Relaxed structures from a DFT study of SiH2Cl2 adsorbed on amorphous Si2N2O with 1.7 NH2, 3.4 OH and 3.4 NH per nm²

They can include metastable forms and reference structures, such as a clean host or a free molecule. Learned potentials proposed many of the starting structures, and made any amorphous part.

A slab (Cl2H26N38O18Si36), relaxed in r2SCAN+rVV10 with the first 43 atoms held:
120
Lattice="10.922 0 0 0.0679 10.7905 0 0 0 33" pbc="T T F"
H 0.708 9.594 5
H 10.115 7.177 5.79
N 0.896 10.101 5.853
H 7.609 5.787 5.981
H 4.85 7.588 6.139
H 3.106 3.447 6.18
H 0.412 4.178 6.151
H 6.426 8.573 6.28
H 3.903 5.499 6.486
H 7.761 3.693 6.649
O 9.733 1.228 6.785
H 4.053 0.94 6.923
N 7.094 8.241 6.956
Si 10.594 10.637 6.956
N 2.712 3.195 7.079
Si 4.576 6.609 7.206
Si 7.427 6.565 7.23
Si 10.137 7.73 7.165
N 9.49 9.339 7.226
N 7.232 0.273 7.261
Si 1.631 9.395 7.302
H 3.095 9.39 7.338
N 7.762 3.068 7.436
Si 1.142 3.917 7.402
H 6.286 0.528 7.525
Si 8.35 1.5 7.583
N 0.922 7.84 7.628
Si 3.59 1.934 7.909
Si 7.85 9.495 7.861
N 6.018 6.035 8.082
N 8.939 6.819 8.06
N 0.775 10.541 8.269
N 3.588 7.161 8.469
O 0.424 2.97 8.571
N 1.164 5.246 8.554
Si 1.85 6.815 8.665
O 4.874 2.335 8.835
O 2.588 1.441 9.069
Si 8.107 3.356 9.133
N 8.503 1.684 9.304
N 9.365 4.446 9.44
Si 9.002 6.091 9.548
Si 0.161 4.258 9.594
Si 1.457 0.441 9.608
N 7.651 9.659 9.614
Si 6.162 5.466 9.729
N 6.686 3.829 9.954
Si 3.833 7.179 10.188
Si 7.764 0.538 10.257
Si 5.565 2.566 10.291
O 10.336 6.608 10.288
N 2.102 7.259 10.346
O 2.45 10.037 10.271
N 7.523 6.31 10.387
O 4.797 5.895 10.5
N 0.43 1.042 10.882
N 6.264 1.109 10.973
O 4.387 8.377 11.144
Si 1.803 8.783 11.067
N 0.132 9.11 11.071
O 4.595 3.364 11.301
N 0.424 4.018 11.32
Si 7.96 9.214 11.326
Si 10.425 7.64 11.55
N 8.797 10.732 11.537
Si 10.465 10.616 11.68
Si 0.833 2.416 11.867
Si 8.006 6.415 12.026
N 8.826 7.916 11.973
N 2.452 2.224 12.326
N 6.637 9.342 12.431
Si 5.927 0.191 12.466
Si 3.677 3.372 12.604
Si 10.751 5.07 12.705
N 8.986 5.155 12.749
N 0.368 6.737 12.695
N 2.302 8.685 12.72
Si 3.977 8.981 12.66
N 4.314 10.684 12.778
O 3.174 4.82 13.106
O 10.897 2.15 13.258
N 6.876 6.454 13.286
O 10.727 10.474 13.305
Si 3.24 1.132 13.429
O 6.608 1.032 13.704
Si 6.444 8.094 13.696
Si 1.365 7.675 13.778
N 4.361 2.426 13.89
O 6.726 3.762 13.882
N 4.766 8.187 13.942
Si 7.715 5.05 13.974
Si 0.327 0.883 14.233
N 0.607 4.573 14.153
H 4.245 7.398 14.324
Si 6.009 2.383 14.394
N 2.008 0.695 14.53
Si 2.245 5.016 14.469
H 10.773 9.103 14.49
H 0.325 3.692 14.553
N 2.348 6.684 14.777
O 0.459 8.462 14.884
O 7.316 8.534 15.018
H 2.213 0.031 15.271
H 3.322 3.373 15.458
H 7.761 7.806 15.467
N 8.281 5.247 15.563
H 9.541 0.875 15.664
O 10.498 0.973 15.661
O 2.824 4.162 15.723
H 9.24 5.545 15.683
H 5.192 10.27 15.695
H 2.253 6.947 15.753
N 6.316 2.267 16.066
H 8.042 4.545 16.249
H 6.296 1.362 16.514
H 5.934 2.961 16.692
H 5.337 7.957 16.73
Si 4.952 9.366 16.823
Cl 2.927 9.396 17.209
Cl 5.947 10.183 18.428

A slab (Cl2H26N38O18Si36), relaxed in r2SCAN+rVV10 with the first 43 atoms held:
120
Lattice="10.922 0 0 0.0679 10.7905 0 0 0 33" pbc="T T F"
H 0.708 9.594 5
H 10.115 7.177 5.79
N 0.896 10.101 5.853
H 7.609 5.787 5.981
H 4.85 7.588 6.139
H 3.106 3.447 6.18
H 0.412 4.178 6.151
H 6.426 8.573 6.28
H 3.903 5.499 6.486
H 7.761 3.693 6.649
O 9.733 1.228 6.785
H 4.053 0.94 6.923
N 7.094 8.241 6.956
Si 10.594 10.637 6.956
N 2.712 3.195 7.079
Si 4.576 6.609 7.206
Si 7.427 6.565 7.23
Si 10.137 7.73 7.165
N 9.49 9.339 7.226
N 7.232 0.273 7.261
Si 1.631 9.395 7.302
H 3.095 9.39 7.338
N 7.762 3.068 7.436
Si 1.142 3.917 7.402
H 6.286 0.528 7.525
Si 8.35 1.5 7.583
N 0.922 7.84 7.628
Si 3.59 1.934 7.909
Si 7.85 9.495 7.861
N 6.018 6.035 8.082
N 8.939 6.819 8.06
N 0.775 10.541 8.269
N 3.588 7.161 8.469
O 0.424 2.97 8.571
N 1.164 5.246 8.554
Si 1.85 6.815 8.665
O 4.874 2.335 8.835
O 2.588 1.441 9.069
Si 8.107 3.356 9.133
N 8.503 1.684 9.304
N 9.365 4.446 9.44
Si 9.002 6.091 9.548
Si 0.161 4.258 9.594
Si 1.457 0.44 9.608
N 7.656 9.658 9.61
Si 6.164 5.467 9.731
N 6.687 3.829 9.953
Si 3.831 7.173 10.187
Si 7.768 0.536 10.255
Si 5.567 2.567 10.288
O 10.335 6.608 10.292
N 2.1 7.254 10.346
O 2.448 10.032 10.265
N 7.525 6.307 10.396
O 4.796 5.891 10.499
N 0.435 1.041 10.889
N 6.267 1.109 10.966
O 4.384 8.374 11.135
Si 1.802 8.78 11.064
N 0.131 9.108 11.075
O 4.598 3.36 11.298
N 0.422 4.021 11.322
Si 7.961 9.205 11.315
N 8.797 10.726 11.537
Si 10.426 7.638 11.556
Si 10.466 10.615 11.684
Si 0.835 2.422 11.869
Si 8.012 6.408 12.04
N 8.826 7.914 11.977
N 2.453 2.235 12.335
Si 5.914 0.172 12.437
N 6.624 9.328 12.398
Si 3.69 3.37 12.609
Si 3.974 8.979 12.649
Si 10.752 5.071 12.721
N 0.366 6.741 12.707
N 2.301 8.684 12.715
N 4.303 10.684 12.742
N 8.988 5.151 12.772
O 3.206 4.82 13.115
O 10.9 2.151 13.261
N 6.88 6.452 13.304
O 10.715 10.476 13.315
Si 3.245 1.127 13.415
O 6.599 0.968 13.707
Si 6.433 8.094 13.685
O 6.789 3.7 13.847
Si 1.374 7.676 13.781
N 4.382 2.409 13.88
N 4.766 8.208 13.936
Si 7.698 5.046 13.992
N 0.638 4.565 14.147
Si 0.333 0.885 14.23
Si 6.034 2.351 14.374
H 4.226 7.466 14.379
N 2.016 0.67 14.517
Si 2.268 5.021 14.471
H 10.784 9.094 14.521
H 0.344 3.705 14.58
N 2.365 6.689 14.772
O 0.507 8.485 14.903
O 7.357 8.48 14.987
H 7.396 9.42 15.185
H 2.279 10.73 15.194
H 3.371 3.404 15.494
N 8.113 5.201 15.63
O 10.513 1.002 15.664
H 9.554 1.065 15.661
O 2.846 4.182 15.736
H 5.337 6.064 15.79
H 2.288 6.944 15.751
H 8.753 5.938 15.895
N 6.373 2.224 16.04
H 8.287 4.361 16.164
H 6.1 1.378 16.519
H 6.181 3.019 16.637
Si 5.604 6.463 17.178
H 6.842 7.202 17.432
Cl 4.04 7.662 17.771
Cl 5.601 4.78 18.358

A slab (Cl2H26N38O18Si36), relaxed in r2SCAN+rVV10 with the first 43 atoms held:
120
Lattice="10.922 0 0 0.0679 10.7905 0 0 0 33" pbc="T T F"
H 0.708 9.594 5
H 10.115 7.177 5.79
N 0.896 10.101 5.853
H 7.609 5.787 5.981
H 4.85 7.588 6.139
H 3.106 3.447 6.18
H 0.412 4.178 6.151
H 6.426 8.573 6.28
H 3.903 5.499 6.486
H 7.761 3.693 6.649
O 9.733 1.228 6.785
H 4.053 0.94 6.923
N 7.094 8.241 6.956
Si 10.594 10.637 6.956
N 2.712 3.195 7.079
Si 4.576 6.609 7.206
Si 7.427 6.565 7.23
Si 10.137 7.73 7.165
N 9.49 9.339 7.226
N 7.232 0.273 7.261
Si 1.631 9.395 7.302
H 3.095 9.39 7.338
N 7.762 3.068 7.436
Si 1.142 3.917 7.402
H 6.286 0.528 7.525
Si 8.35 1.5 7.583
N 0.922 7.84 7.628
Si 3.59 1.934 7.909
Si 7.85 9.495 7.861
N 6.018 6.035 8.082
N 8.939 6.819 8.06
N 0.775 10.541 8.269
N 3.588 7.161 8.469
O 0.424 2.97 8.571
N 1.164 5.246 8.554
Si 1.85 6.815 8.665
O 4.874 2.335 8.835
O 2.588 1.441 9.069
Si 8.107 3.356 9.133
N 8.503 1.684 9.304
N 9.365 4.446 9.44
Si 9.002 6.091 9.548
Si 0.161 4.258 9.594
Si 1.458 0.44 9.608
N 7.651 9.658 9.613
Si 6.161 5.465 9.728
N 6.686 3.828 9.954
Si 3.833 7.178 10.19
Si 7.764 0.537 10.254
Si 5.566 2.565 10.29
O 10.337 6.606 10.289
N 2.103 7.258 10.347
O 2.45 10.036 10.272
N 7.522 6.309 10.384
O 4.795 5.891 10.498
N 0.43 1.041 10.883
N 6.265 1.108 10.968
O 4.388 8.372 11.15
Si 1.805 8.782 11.069
N 0.133 9.107 11.07
O 4.599 3.362 11.302
N 0.419 4.017 11.322
Si 7.958 9.213 11.327
Si 10.422 7.639 11.549
N 8.798 10.731 11.535
Si 10.465 10.613 11.677
Si 0.831 2.415 11.868
Si 7.996 6.413 12.026
N 8.822 7.913 11.971
N 2.451 2.227 12.325
N 6.637 9.344 12.432
Si 5.927 0.19 12.46
Si 3.676 3.375 12.601
Si 10.745 5.072 12.706
N 0.363 6.739 12.697
N 2.304 8.685 12.722
Si 3.981 8.982 12.666
N 8.979 5.154 12.753
N 4.314 10.689 12.768
O 3.169 4.822 13.101
O 10.903 2.146 13.264
N 6.86 6.45 13.279
O 10.725 10.469 13.303
Si 3.242 1.132 13.422
O 6.609 1.039 13.692
Si 6.449 8.098 13.707
Si 1.364 7.676 13.778
N 4.359 2.431 13.889
O 6.734 3.768 13.947
Si 7.715 5.066 13.986
N 4.774 8.215 13.959
Si 0.332 0.873 14.231
N 0.602 4.574 14.155
Si 6.003 2.377 14.399
H 4.256 7.441 14.372
N 2.014 0.681 14.523
H 0.331 3.683 14.539
Si 2.242 5.017 14.465
H 10.755 9.087 14.496
N 2.344 6.683 14.775
O 0.462 8.466 14.888
O 7.368 8.506 15.001
H 2.288 10.767 15.226
H 3.334 3.376 15.43
H 7.769 7.748 15.445
N 8.322 5.314 15.554
H 9.303 5.548 15.636
H 9.544 0.871 15.65
O 10.502 0.958 15.66
O 2.822 4.152 15.712
H 2.26 6.941 15.752
N 6.283 2.186 16.072
H 8.042 4.693 16.298
H 6.229 1.252 16.451
H 5.494 9.723 16.462
H 5.897 2.85 16.728
Cl 5.182 6.907 17.127
Cl 2.776 9.22 17.265
Si 4.793 8.889 17.446
H 5.171 9.194 18.838

A slab (Cl2H26N38O18Si36), relaxed in r2SCAN+rVV10 with the first 43 atoms held:
120
Lattice="10.922 0 0 0.0679 10.7905 0 0 0 33" pbc="T T F"
H 0.708 9.594 5
H 10.115 7.177 5.79
N 0.896 10.101 5.853
H 7.609 5.787 5.981
H 4.85 7.588 6.139
H 3.106 3.447 6.18
H 0.412 4.178 6.151
H 6.426 8.573 6.28
H 3.903 5.499 6.486
H 7.761 3.693 6.649
O 9.733 1.228 6.785
H 4.053 0.94 6.923
N 7.094 8.241 6.956
Si 10.594 10.637 6.956
N 2.712 3.195 7.079
Si 4.576 6.609 7.206
Si 7.427 6.565 7.23
Si 10.137 7.73 7.165
N 9.49 9.339 7.226
N 7.232 0.273 7.261
Si 1.631 9.395 7.302
H 3.095 9.39 7.338
N 7.762 3.068 7.436
Si 1.142 3.917 7.402
H 6.286 0.528 7.525
Si 8.35 1.5 7.583
N 0.922 7.84 7.628
Si 3.59 1.934 7.909
Si 7.85 9.495 7.861
N 6.018 6.035 8.082
N 8.939 6.819 8.06
N 0.775 10.541 8.269
N 3.588 7.161 8.469
O 0.424 2.97 8.571
N 1.164 5.246 8.554
Si 1.85 6.815 8.665
O 4.874 2.335 8.835
O 2.588 1.441 9.069
Si 8.107 3.356 9.133
N 8.503 1.684 9.304
N 9.365 4.446 9.44
Si 9.002 6.091 9.548
Si 0.161 4.258 9.594
Si 1.458 0.44 9.607
N 7.655 9.655 9.609
Si 6.164 5.467 9.732
N 6.687 3.828 9.954
Si 3.833 7.174 10.188
Si 7.767 0.534 10.25
Si 5.57 2.563 10.286
O 10.338 6.603 10.291
N 2.102 7.254 10.347
O 2.452 10.034 10.266
N 7.525 6.308 10.399
O 4.796 5.89 10.5
N 0.433 1.04 10.884
N 6.263 1.101 10.954
O 4.386 8.374 11.139
Si 1.806 8.781 11.062
N 0.135 9.105 11.062
O 4.6 3.352 11.301
N 0.416 4.018 11.325
Si 7.963 9.209 11.318
Si 10.428 7.638 11.549
N 8.8 10.728 11.53
Si 10.467 10.61 11.673
Si 0.829 2.416 11.87
Si 8.008 6.42 12.044
N 8.831 7.918 11.974
N 2.449 2.229 12.332
Si 5.922 0.181 12.44
N 6.634 9.337 12.409
Si 3.682 3.369 12.601
Si 10.746 5.07 12.721
N 0.364 6.74 12.705
N 2.303 8.684 12.715
Si 3.979 8.981 12.655
N 8.981 5.157 12.777
N 4.309 10.687 12.753
O 3.193 4.823 13.097
O 10.9 2.14 13.266
N 6.884 6.477 13.315
O 10.728 10.458 13.298
Si 3.241 1.126 13.419
O 6.61 1.021 13.669
Si 6.444 8.13 13.708
O 6.731 3.741 13.835
Si 1.372 7.676 13.776
N 4.361 2.42 13.892
N 4.766 8.207 13.944
Si 7.684 5.055 13.987
Si 0.327 0.863 14.226
N 0.634 4.562 14.151
H 4.234 7.439 14.348
Si 6.02 2.369 14.36
N 2.012 0.672 14.522
Si 2.266 5.021 14.458
H 10.757 9.064 14.541
H 0.345 3.691 14.566
N 2.363 6.687 14.77
O 0.503 8.472 14.909
O 7.352 8.659 14.962
H 2.278 10.737 15.203
H 3.362 3.381 15.42
H 9.535 0.827 15.636
N 8.098 5.154 15.632
O 10.49 0.945 15.653
O 2.885 4.179 15.71
H 2.246 6.928 15.749
H 5.196 6.154 15.831
H 7.293 8.173 15.792
H 8.838 5.781 15.915
N 6.371 2.212 16.024
H 8.165 4.276 16.132
H 6.304 1.286 16.422
H 6.024 2.896 16.68
Si 5.262 6.056 17.294
H 5.571 4.705 17.79
Cl 6.712 7.338 17.997
Cl 3.49 6.662 18.111
